Relaxed crystal structures

Yb2AlSi2 (P4/mbm), relaxed in r2SCAN:
{"group": "P4/mbm", "cell": {"a": 6.786, "c": 4.332}, "sites": [["Yb", "4h", 0.1756, 0.6756, 0.5], ["Al", "2a", 0, 0, 0], ["Si", "4g", 0.3766, 0.8766, 0]]}

Ca2AlSi2 (P4/mbm), relaxed in r2SCAN:
{"group": "P4/mbm", "cell": {"a": 6.861, "c": 4.567}, "sites": [["Ca", "4h", 0.1757, 0.6757, 0.5], ["Al", "2a", 0, 0, 0], ["Si", "4g", 0.3772, 0.8772, 0]]}

Yb2ScSi2 (P4/mbm), relaxed in r2SCAN:
{"group": "P4/mbm", "cell": {"a": 7.167, "c": 4.325}, "sites": [["Yb", "4h", 0.1762, 0.6762, 0.5], ["Sc", "2a", 0, 0, 0], ["Si", "4g", 0.3809, 0.8809, 0]]}

YbLuMgSi2 (Cmmm), relaxed in r2SCAN:
{"group": "Cmmm", "cell": {"a": 10.05, "b": 9.915, "c": 4.188}, "sites": [["Yb", "4h", 0.1774, 0, 0.5], ["Lu", "4j", 0, 0.3243, 0.5], ["Mg", "4e", 0.25, 0.25, 0], ["Si", "4g", 0.3825, 0, 0], ["Si", "4i", 0, 0.1201, 0]]}

YbLuBeSi2 (Cmmm), relaxed in r2SCAN:
{"group": "Cmmm", "cell": {"a": 9.263, "b": 9.233, "c": 4.28}, "sites": [["Yb", "4h", 0.1745, 0, 0.5], ["Lu", "4j", 0, 0.3255, 0.5], ["Be", "4e", 0.25, 0.25, 0], ["Si", "4g", 0.3718, 0, 0], ["Si", "4i", 0, 0.1296, 0]]}

Yb2AlGe2 (P4/mbm), relaxed in r2SCAN:
{"group": "P4/mbm", "cell": {"a": 6.932, "c": 4.363}, "sites": [["Yb", "4h", 0.1745, 0.6745, 0.5], ["Al", "2a", 0, 0, 0], ["Ge", "4g", 0.3716, 0.8716, 0]]}

YbAlSi (P-6m2), relaxed in r2SCAN:
{"group": "P-6m2", "cell": {"a": 4.16, "c": 4.1}, "sites": [["Yb", "1a", 0, 0, 0], ["Al", "1d", "1/3", "2/3", 0.5], ["Si", "1f", "2/3", "1/3", 0.5]]}

Yb2AlSi2 (Immm), relaxed in r2SCAN:
{"group": "Immm", "cell": {"a": 8.781, "b": 5.644, "c": 4.082}, "sites": [["Yb", "4f", 0.2093, 0.5, 0], ["Al", "2a", 0, 0, 0], ["Si", "4h", 0, 0.2882, 0.5]]}

Yb2InSi2 (P4/mbm), relaxed in r2SCAN:
{"group": "P4/mbm", "cell": {"a": 7.099, "c": 4.274}, "sites": [["Yb", "4h", 0.176, 0.676, 0.5], ["In", "2a", 0, 0, 0], ["Si", "4g", 0.3832, 0.8832, 0]]}

Yb4ScAlSi4 (P4/m), relaxed in r2SCAN:
{"group": "P4/m", "cell": {"a": 7.003, "c": 4.319}, "sites": [["Yb", "4k", 0.1667, 0.6855, 0.5], ["Al", "1a", 0, 0, 0], ["Sc", "1c", 0.5, 0.5, 0], ["Si", "4j", 0.3808, 0.8772, 0]]}
